Relaxed surfaces of CSc3Se2 (P-3m1)

Miller indices refer to the conventional cell with roughly a = 3.6 Å, c = 9.4 Å. A slab's termination, or an adsorbate's site, needn't be the most stable one. Unless it was free, the lattice is the bulk crystal's, which may come from another functional.

A (01-12) slab (3 C, 9 Sc and 6 Se atoms), relaxed in RPBE:
18
Lattice="3.6322 0 0 0 11.4663 0 0 0 20.6278" pbc="T T F"
Se 1.816 1.917 7.35
Se 1.816 5.954 7.384
Sc 0 3.929 7.657
Sc 0 8.249 7.831
C 1.816 9.689 8.003
Sc 0 11.262 8.057
Se 0 3.741 10.222
C 0 0 10.314
Sc 1.816 5.733 10.314
Sc 1.816 9.899 10.256
Sc 1.816 1.567 10.371
Se 0 7.725 10.406
Sc 0 0.205 12.571
C 1.816 1.778 12.625
Sc 0 3.217 12.797
Sc 0 7.537 12.971
Se 1.816 5.513 13.244
Se 1.816 9.549 13.278

A (01-12) slab with N added as an adsorbate (6 C, 1 N, 18 Sc and 12 Se atoms), relaxed in RPBE with the first 22 atoms held:
37
Lattice="7.2644 0 0 0 11.4663 0 0 0 20.6278" pbc="T T F"
Se 1.816 1.917 6.1
Se 5.448 1.917 6.1
Se 1.816 5.954 6.134
Se 5.448 5.954 6.134
Sc 0 3.929 6.407
Sc 3.632 3.929 6.407
Sc 0 8.249 6.581
Sc 3.632 8.249 6.581
C 1.816 9.689 6.753
C 5.448 9.689 6.753
Sc 0 11.262 6.807
Sc 3.632 11.262 6.807
Se 0 3.741 8.972
Se 3.632 3.741 8.972
Sc 1.816 9.899 9.006
Sc 5.448 9.899 9.006
C 0 0 9.064
C 3.632 0 9.064
Sc 1.816 5.733 9.064
Sc 5.448 5.733 9.064
Se 0 7.725 9.156
Se 3.632 7.725 9.156
Sc 1.816 1.544 9.106
Sc 5.448 1.576 9.111
Sc 3.694 0.186 11.287
Sc 7.203 0.187 11.287
C 1.816 1.745 11.258
C 5.448 1.77 11.386
Sc 3.651 3.228 11.636
Sc 7.245 3.228 11.636
Sc 0.015 7.593 11.722
Sc 3.617 7.593 11.722
Se 5.448 5.536 11.969
Se 1.816 5.621 11.956
Se 1.816 9.599 12.045
Se 5.448 9.569 12.042
N 1.815 2.346 12.459
